Relaxed structures: Im-3m Fe(111) on Fm-3m CaF2(111)

1 cell of Fe(111) on 1 of CaF2(111), with [1-10] along [10-1]; the film is strained by −5.0% and −5.0% in the plane and +5.5% along its normal. The learned potential PET-MAD placed the film on the substrate, for up to three pairs of terminations. DFT then relaxed up to 6 Å on each side of the interface, with the rest of the substrate held and the rest of the film rigid, and the same atoms of each slab alone.

The strained slab of Im-3m Fe(111) alone (Fe14), relaxed in r2SCAN+rVV10:
14
Lattice="3.8374 0 0 -1.9187 3.3233 0 0 0 25.6" pbc="T T F"
Fe 1.917 1.123 7.277
Fe -0.001 0.015 8.161
Fe 0 2.229 8.862
Fe 1.92 1.121 9.822
Fe 0.003 0.012 10.676
Fe 0.003 2.227 11.53
Fe 1.924 1.118 12.405
Fe 0.008 0.009 13.235
Fe 0.008 2.225 14.104
Fe 1.926 1.117 14.973
Fe 0.008 0.009 15.842
Fe 0.008 2.225 16.711
Fe 1.926 1.117 17.58
Fe 0.008 0.009 18.449
